Relaxed structures: amorphous Hf27Ta27La22Te24 oxide

A learned potential made each cell by melting and quenching, and DFT then relaxed it at 0 K.

A cell of the glass, with its volume free (Hf9La7O67Ta9Te8), relaxed in r2SCAN+rVV10:
100
Lattice="11.4776 0 0 0 11.4776 0 0 0 11.4776" pbc="T T T"
Ta 9.385 7.18 0.027
O 7.18 3.345 0.108
O 0.281 10.707 0.119
O 10.297 3.229 0.332
Hf 2.588 6.297 0.25
O 7.676 8.038 0.529
Hf 0.782 8.73 0.581
Ta 6.566 9.555 0.69
O 4.678 3.772 0.765
O 5.01 1.119 0.914
O 1.665 4.458 0.973
O 8.791 5.643 1.08
O 9.623 0.745 1.173
La 2.818 2.343 1.198
Ta 6.16 2.424 1.441
O 1.019 6.904 1.356
O 10.252 8.199 1.39
Te 3.31 10.597 1.46
O 6.167 5.768 1.619
O 0.738 1.727 2.011
O 3.546 6.154 2.031
O 4.881 9.686 2.01
Ta 10.591 2.426 2.108
O 2.039 9.382 2.079
O 7.423 1.518 2.522
O 7.345 10.079 2.48
Te 7.667 5.554 2.794
O 3.294 0.259 2.93
O 5.812 3.455 3.044
O 10.788 4.037 3.038
O 10.312 10.189 2.951
Hf 8.726 11.391 3.019
Ta 4.519 5.081 3.202
O 3.22 3.646 3.253
La 1.245 5.386 3.302
O 8.391 7.24 3.27
Ta 9.971 8.382 3.458
O 9.784 1.69 3.783
O 11.388 7.348 3.939
O 6.132 5.876 4.133
La 5.374 10.467 4.332
O 3.496 5.813 4.662
O 5.236 1.129 4.813
La 7.035 2.375 4.857
O 0.971 2.735 4.863
O 7.841 11.286 4.86
O 9.406 9.1 5.116
O 8.985 4.38 5.259
La 3.159 2.118 5.405
Hf 10.626 2.875 5.405
O 6.66 8.756 5.569
O 3.772 9.182 5.689
O 11.369 4.859 6.01
Te 9.777 5.93 6.045
La 4.987 7.05 6.118
O 4.946 3.746 6.228
Ta 8.052 9.866 6.277
O 2.516 0.085 6.425
O 8.736 2.096 6.41
Te 2.394 9.773 6.853
O 6.348 10.77 7.095
O 11.036 1.856 7.22
O 6.391 5.58 7.435
O 0.008 7.175 7.541
O 8.727 8.392 7.491
O 8.988 11.079 7.492
O 2.343 3.054 7.552
La 1.695 5.468 7.74
Te 6.021 3.647 7.775
O 9.109 5.708 7.772
O 5.005 1.654 7.886
O 3.339 7.081 7.912
Ta 9.218 1.412 8.089
Hf 7.527 6.915 8.502
O 5.871 7.987 8.487
O 3.412 9.87 8.457
O 11.227 9.904 8.507
Te 1.179 2.01 8.605
Ta 10.473 8.313 8.62
Te 5.84 0.17 8.675
O 7.433 1.131 8.946
O 0.203 3.646 8.888
O 8.924 3.12 9.038
O 5.08 4.115 9.34
Hf 4.116 8.22 9.49
O 10.345 0.981 9.816
O 8.8 7.898 9.803
O 1.692 5.591 10.054
O 7.441 5.637 10.149
O 11.066 8.01 10.5
O 1.69 2.522 10.554
O 10.281 5.559 10.583
Hf 8.818 4.127 10.651
O 4.413 6.492 10.733
Hf 0.473 4.199 10.826
O 2.407 8.223 10.937
O 5.156 9.273 10.901
Hf 5.688 5.043 11.072
Te 10.003 11.117 11.079
O 7.397 10.888 11.303

A cell of the glass, with its volume free (Hf9La7O67Ta9Te8), relaxed in r2SCAN+rVV10:
100
Lattice="11.3489 0 0 0 11.3489 0 0 0 11.3489" pbc="T T T"
O 6.106 6.713 0.04
Hf 8.092 9.789 0.023
La 0.175 11.22 0.131
Hf 4.563 5.219 0.168
O 7.264 0.173 0.446
O 8.666 7.793 0.422
O 8.81 4.807 0.666
Hf 1.712 7.928 0.669
La 5.562 1.96 0.842
O 2.256 10.102 0.962
O 3.075 6.285 1.095
O 0.156 6.702 1.182
O 4.731 10.957 1.162
Te 7.279 7.136 1.436
O 9.466 10.697 1.36
O 5.775 4.454 1.504
Ta 10.701 4.899 1.466
O 6.58 8.919 1.45
O 7.79 2.324 1.67
O 0.366 9.071 1.776
Ta 8.291 0.589 2.158
O 0.55 0.421 2.335
O 10.263 3.338 2.454
O 1.151 4.497 2.47
O 9.699 5.946 2.798
Hf 5.285 9.988 2.84
O 4.469 1.934 2.895
La 7.83 4.228 2.873
Ta 1.669 10.287 2.946
Te 2.646 5.512 2.978
O 1.73 7.156 3.144
Hf 10.771 7.724 3.069
O 6.891 11.239 3.088
O 3.376 9.359 3.178
O 8.897 8.579 3.343
O 9.213 1.059 3.833
O 2.369 0.505 4.006
La 0.21 2.041 4.087
O 0.565 9.339 4.166
O 6.166 8.593 4.256
Te 3.966 1.435 4.577
O 6.887 2.672 4.583
O 2.495 2.993 4.563
O 4.882 11.028 4.58
O 10.794 7.029 5.005
Te 7.919 8.368 4.98
O 7.652 5.167 5.11
O 2.332 5.648 5.071
Te 8.173 1.557 5.438
O 4.665 4.209 5.418
O 9.513 2.861 5.596
La 1.499 7.797 5.728
O 8.153 10.106 5.663
O 0.536 3.768 5.876
Te 2.407 4.077 6.13
Ta 6.353 4.228 6.103
O 2.489 10.07 6.1
O 0.257 0.498 6.208
La 10.055 5.151 6.252
La 4.723 9.689 6.511
O 7.202 2.817 7.144
O 6.688 8.593 7.149
O 6.215 5.679 7.309
Ta 1.502 11.092 7.328
O 0.786 5.932 7.461
O 3.478 7.719 7.546
O 6.244 11.293 7.535
O 2.463 1.279 7.726
O 9.456 9.037 7.746
Ta 7.759 10.018 7.777
O 0.936 8.912 7.881
O 8.708 0.518 8.153
O 4.718 2.81 8.215
Te 10.338 1.474 8.368
O 10.177 4.345 8.563
Hf 6.256 1.718 8.672
O 3.092 10.147 8.797
O 0.072 11.291 8.84
Te 6.352 6.525 9.007
O 1.72 3.773 9.108
Ta 2.564 8.256 9.066
Ta 10.718 8.686 9.121
Ta 0.533 5.234 9.212
Hf 3.173 2.343 9.438
O 7.79 5.414 9.424
O 10.519 6.917 9.438
O 4.852 5.538 9.545
O 7.262 9.64 9.559
O 4.849 0.891 10.008
O 1.805 6.618 9.989
O 7.276 2.72 10.071
O 10.013 1.955 10.16
Hf 8.904 3.93 10.215
O 0.959 8.971 10.368
O 9.832 9.801 10.353
O 2.298 0.865 10.614
O 3.546 8.52 10.708
O 11.075 4.498 10.95
Hf 3.619 10.709 10.858
O 3.898 3.401 11.051

A cell of the glass, with its volume free (Hf9La7O67Ta9Te8), relaxed in r2SCAN+rVV10:
100
Lattice="11.2249 0 0 0 11.2249 0 0 0 11.2249" pbc="T T T"
O 3.854 5.015 0.036
O 9.918 5.191 0.13
Te 10.795 1.383 0.227
La 7.173 10.548 0.439
Hf 8.214 6.457 0.568
Ta 5.625 4.575 0.683
Te 0.164 7.865 0.765
O 3.432 7.553 0.872
Ta 3.517 9.575 1.02
O 2.608 0.001 1.106
O 7.527 4.509 1.195
O 7.231 8.324 1.25
O 1.029 2 1.323
Hf 0.206 4.242 1.408
O 0.972 6.244 1.372
O 9.923 2.609 1.64
O 2.203 4.08 1.642
O 5.68 2.738 1.701
O 9.797 7.569 1.727
O 5.072 10.861 1.699
Hf 7.906 2.649 1.873
Hf 3.081 5.866 1.901
O 1.236 8.904 1.923
O 10.913 0.175 2.418
O 7.274 0.839 2.429
O 4.978 5.282 2.401
Hf 1.736 0.776 2.818
O 7.868 6.357 2.878
O 3.581 9.214 2.9
O 8.63 9.997 2.901
Ta 5.42 1.033 2.999
O 3.562 1.596 3.073
Ta 7.715 8.231 3.083
O 11.126 4.338 3.346
O 8.437 3.3 3.694
O 2.801 6.711 3.773
Te 10.257 10.346 3.844
Ta 2.11 8.527 3.917
O 0.298 7.878 4.123
O 6.239 8.549 4.089
O 1.513 10.492 4.154
O 1.165 2.033 4.328
Hf 10.321 2.722 4.269
La 6.596 4.872 4.293
O 5.998 2.481 4.423
O 5.505 0.055 4.642
Te 10.167 6.585 4.654
O 8.946 8.093 4.747
O 9.827 0.679 4.837
Te 2.827 3.596 4.785
O 4.432 4.616 5.35
O 2.792 8.831 5.639
O 8.518 5.518 5.787
O 3.583 2.185 5.899
Ta 6.044 1.471 6.071
O 10.217 2.902 6.14
La 2.556 0.045 6.203
O 6.251 6.701 6.162
O 11.169 6.598 6.258
La 6.707 9.183 6.275
O 2.175 4.314 6.431
La 3.814 6.796 6.352
O 7.773 1.094 6.496
O 5.229 0.003 7.123
Hf 9.938 1.128 7.124
O 0.597 0.43 7.235
O 5.719 2.854 7.359
Te 7.717 6.048 7.431
O 8.274 7.856 7.482
Hf 3.852 3.643 7.619
O 9.367 10.434 7.765
O 4.961 8.534 7.938
Ta 0.338 6.611 8.131
O 4.341 5.437 8.21
O 9.631 5.532 8.178
O 2.122 7.162 8.15
O 3.014 10.741 8.586
O 9.844 2.363 8.755
O 10.756 8.118 8.848
O 3.05 2.642 9.03
Hf 5.092 10.326 8.951
Ta 8.961 9.113 9.127
O 7.099 9.803 9.162
O 0.525 5.161 9.316
Te 1.312 10.312 9.296
Ta 9.955 4.159 9.526
Te 6.998 2.276 9.577
O 8.067 4.055 9.758
La 4.181 7.055 9.874
O 5.655 0.767 10.057
O 8.523 7.457 10.143
O 1.165 0.723 10.249
O 5.604 3.338 10.323
O 2.167 9.234 10.626
O 0.034 3.114 10.728
O 9.432 10.028 10.674
O 4.817 9.423 10.787
La 3.178 2.314 11.149
O 6.235 6.189 11.082
O 7.94 1.717 11.165

A cell of the glass, with its volume free (Hf9La8O66Ta8Te8), relaxed in r2SCAN+rVV10:
99
Lattice="11.46 0 0 0 11.46 0 0 0 11.46" pbc="T T T"
O 8.879 2.249 0.138
Ta 9.394 4.075 0.083
O 9.887 6.202 0.206
Ta 3.897 6.477 0.255
Ta 5.016 9.468 0.34
O 0.044 4.168 0.496
Ta 1.904 3.755 0.629
O 3.879 4.474 0.719
O 1.907 5.897 0.801
La 7.625 7.155 0.79
O 2.217 1.927 1.108
Ta 0.078 6.393 1.083
O 3.509 8.149 1.139
O 9.074 9.19 1.072
O 0.154 8.211 1.178
O 7.433 0.468 1.497
O 4.905 10.832 1.62
O 9.302 4.167 2.049
O 6.149 8.656 2.03
O 5.105 6.198 2.102
Te 1.3 0.338 2.338
O 0.038 1.707 2.579
La 9.11 1.76 2.59
O 4.807 2.49 2.582
O 2.127 3.91 2.697
Hf 3.999 4.447 2.809
Hf 6.92 10.451 2.79
O 11.123 6.127 2.89
O 8.123 6.523 3.011
O 0.063 10.596 3.186
Te 4.496 7.647 3.283
La 10.228 8.687 3.294
O 8.817 11.129 3.559
O 3.246 6.213 3.739
Hf 9.461 5.269 3.77
O 7.114 2.43 4.043
O 7.884 8.971 4.025
O 2.003 0.568 4.097
Te 5.275 2.01 4.357
O 9.629 3.301 4.521
O 1.286 8.677 4.542
O 6.398 11.095 4.578
O 4.708 3.868 4.671
O 5.659 7.027 4.656
La 0.794 2.815 4.891
O 9.679 6.967 5.024
Hf 7.661 7.26 5.121
O 7.768 5.034 5.241
Te 1.362 6.94 5.253
Hf 0.597 10.772 5.276
O 10.279 9.789 5.477
Hf 8.322 10.587 5.473
Ta 8.072 3.211 5.734
O 11.228 1.001 5.801
O 8.525 1.201 6.133
O 0.057 4.681 6.2
O 2.991 6.939 6.274
O 2.502 2.488 6.433
O 6.31 2.728 6.512
La 4.861 5.345 6.526
O 7.806 8.83 6.515
O 6.767 6.709 7.035
O 0.69 7.489 6.95
O 1.385 10.421 7.055
O 9.054 3.492 7.322
O 9.07 10.73 7.589
La 10.134 8.458 7.688
Te 9.472 1.085 7.837
O 9.675 6.168 7.8
O 2.979 4.763 7.897
Ta 10.975 4.758 8.019
Te 6.242 8.305 8.076
Ta 2.404 3.013 8.211
O 4.579 7.339 8.17
O 0.519 3.034 8.305
Hf 2.354 6.901 8.317
Te 2.701 10.381 8.439
Hf 5.941 2.36 8.547
O 4.028 1.883 8.6
O 5.851 4.266 8.628
O 7.809 1.352 8.816
La 7.841 5.394 8.934
O 0.726 5.82 8.952
O 1.982 8.757 9.06
O 7.512 7.718 9.344
O 1.918 0.265 9.456
O 9.862 4.21 9.676
O 10.397 8.659 9.992
O 3.179 6.373 10.076
O 2.388 3.199 10.333
O 5.943 1.655 10.482
O 3.875 10.207 10.516
O 9.344 11.157 10.471
Hf 7.585 0.56 10.983
La 3.721 1.089 11.004
O 6.601 10.188 10.992
O 5.461 7.474 11.143
O 7.713 4.891 11.256
Te 10.446 9.875 11.361

A cell of the glass, with its volume free (Hf9La7O67Ta9Te8), relaxed in r2SCAN+rVV10:
100
Lattice="11.4399 0 0 0 11.4399 0 0 0 11.4399" pbc="T T T"
O 4.654 11.051 0.031
Te 9.791 11.341 0.05
O 6.313 2.857 0.271
O 0.341 3.581 0.311
O 7.213 7.746 0.253
La 1.241 8.56 0.465
Te 3.269 0.708 0.602
Ta 2.304 4.662 0.572
O 4.173 5.03 0.769
Hf 5.891 6.396 1.122
O 9.274 2.962 1.324
O 1.564 6.235 1.253
O 2.145 10.744 1.423
O 4.299 7.68 1.457
O 9.256 10.36 1.635
O 7.127 4.947 1.701
Ta 7.49 3.094 1.98
La 6.69 10.389 2.032
Te 11.14 3.232 2.079
O 11.077 7.982 2.121
O 1.853 3.69 2.242
O 6.731 1.336 2.472
O 10.747 4.991 2.541
O 4.261 0.061 2.647
O 6.751 7.88 2.769
O 2.141 8.639 2.966
O 5.085 5.886 3.245
Hf 0.447 6.559 3.248
Ta 3.909 7.335 3.279
Ta 2.807 10.379 3.318
O 5.098 3.339 3.39
La 10.598 9.88 3.571
O 2.405 6.234 3.716
O 4.508 9.206 3.701
O 7.794 3.452 3.791
O 9.887 0.78 3.983
Hf 5.21 1.414 3.981
O 8.234 9.78 4.059
O 1.249 11.172 4.078
Te 7.825 7.709 4.29
La 2.936 4.014 4.39
O 3.246 1.641 4.459
O 6.037 11.078 4.562
Hf 6.264 4.381 4.74
O 11.237 7.815 4.735
O 7.062 6.175 5.104
O 0.376 5.31 5.209
O 4.24 7.472 5.337
O 3.209 10.485 5.384
O 6.699 8.634 5.626
Ta 9.893 1.194 5.734
O 10.054 3.05 5.692
O 5.72 2.354 5.778
Ta 4.807 9.471 5.75
Hf 2.072 0.811 5.856
O 4.546 4.939 5.903
Hf 7.538 10.624 5.86
O 9.721 10.535 6.153
O 1.875 2.938 6.289
O 0.164 0.901 6.478
O 8.054 1.134 6.505
Hf 11.154 6.884 6.503
O 7.212 4.16 6.603
Hf 0.121 3.85 6.681
Te 4.731 6.551 6.997
O 5.688 10.637 6.952
O 9.573 7.973 7.155
O 9.755 5.27 7.334
O 4.223 8.578 7.394
O 1.031 8.012 7.5
O 2.963 0.628 7.602
Hf 6.638 2.401 7.576
O 0.653 5.521 7.84
O 8.016 10.016 7.811
Te 7.973 5.314 7.975
O 3.245 6.042 7.992
Te 9.9 9.645 8.038
O 0.182 3.035 8.538
La 2.451 2.511 8.84
O 5.154 3.285 8.829
O 8.056 3.625 8.827
O 6.443 0.862 8.921
Ta 1.694 6.946 8.955
La 3.909 10.299 9.092
Ta 7.294 10.769 9.532
O 9.336 11.344 9.488
O 8.751 8.841 9.741
O 5.962 9.556 9.736
La 10.815 4.688 9.872
O 2.614 8.313 9.881
O 8.841 6.028 10.038
O 0.169 7.09 10.101
O 1.887 5.139 10.167
O 2.431 0.534 10.332
O 5.933 5.573 10.607
Ta 5.188 3.868 10.675
O 3.378 3.104 10.945
Te 8.983 7.583 11.116
O 11.02 9.975 11.119
O 7.726 11.184 11.37

A cell of the glass, with its volume free (Hf9La7O67Ta9Te8), relaxed in r2SCAN+rVV10:
100
Lattice="11.2315 0 0 0 11.2315 0 0 0 11.2315" pbc="T T T"
O 9.882 0.43 0.365
O 4.332 3.11 0.577
O 5.432 5.8 0.609
Te 9.395 9.82 0.681
O 5.104 11.096 0.688
La 9.337 3.005 0.783
O 10.589 5.121 0.806
O 6.895 2.26 0.866
O 8.037 6.83 0.852
O 7.616 10.252 0.985
Ta 5.982 3.974 1.162
O 1.194 11.089 1.294
O 2.328 5.47 1.644
Ta 0.607 6.399 1.715
Te 3.399 1.526 1.819
Hf 6.626 0.494 1.903
O 8.534 1.24 2.546
O 7.423 4.417 2.464
O 1.436 7.973 2.519
O 2.466 2.974 2.566
O 10.294 7.042 2.669
O 9.879 10.091 2.665
Hf 8.336 6.41 2.79
Hf 1.902 9.917 2.788
O 4.995 1.517 2.911
O 10.368 3.128 3.001
O 4.867 4.276 2.953
Te 10.113 0.632 3.321
Ta 3.025 4.699 3.286
O 7.862 8.199 3.285
O 2.83 0.456 3.438
Te 4.985 7.72 3.42
O 3.812 9.381 3.354
O 0.817 5.312 3.567
O 6.31 10.675 3.592
O 6.5 6.187 4.009
O 3.611 6.493 3.955
O 9.318 5.345 4.37
O 0.85 9.931 4.438
Te 10.772 4.155 4.501
Hf 4.571 11.159 4.507
O 7.329 2.617 4.709
Ta 6.545 4.365 4.679
La 0.273 7.582 4.808
O 9.21 0.225 4.982
O 2.47 3.921 5.004
O 5.419 8.379 5.116
La 7.734 9.348 5.086
O 4.988 4.035 5.641
O 4.042 1.494 5.943
O 0.106 1.74 6.011
O 3.423 10.221 5.97
O 6.173 0.095 6.08
Hf 7.893 1.379 6.122
O 10.048 8.822 6.126
O 7.306 4.938 6.296
O 0.396 5.751 6.423
O 2.246 7.639 6.372
Ta 3.411 3.243 6.538
La 0.192 10.782 6.559
O 7.427 7.732 6.944
Te 5.804 6.8 7.043
O 9.133 2.644 7.075
Ta 3.212 9.021 7.356
O 3.135 4.973 7.543
O 8.651 10.973 7.522
O 1.94 2.575 7.636
Te 11.111 2.696 7.638
Hf 5.07 0.788 7.707
Ta 1.655 6.165 7.757
O 4.987 8.334 7.825
O 6.893 1.802 7.899
O 1.571 9.658 8.123
La 9.269 8.316 8.247
O 4.427 2.638 8.26
La 7.678 4.058 8.491
O 4.008 10.533 8.622
O 11.048 1.103 8.726
O 0.076 7.234 8.719
O 6.171 6.013 8.784
O 2.723 7.457 8.835
Te 8.103 0.369 9.24
O 6.307 10.995 9.228
O 1.105 4.97 9.277
O 8.69 6.454 9.577
O 9.686 3.918 9.679
La 2.746 3.288 9.93
O 8.658 9.888 9.905
Hf 1.454 8.579 9.987
Hf 10.564 5.661 10.083
O 2.399 1.029 10.193
O 0.108 10.028 10.216
Hf 4.827 9.853 10.431
O 6.025 8.242 10.557
Ta 6.801 6.537 10.71
Ta 0.686 0.635 10.785
O 7.149 4.418 10.827
O 3.037 9.199 10.996
O 0.367 2.433 11.205
O 0.538 7.215 11.214
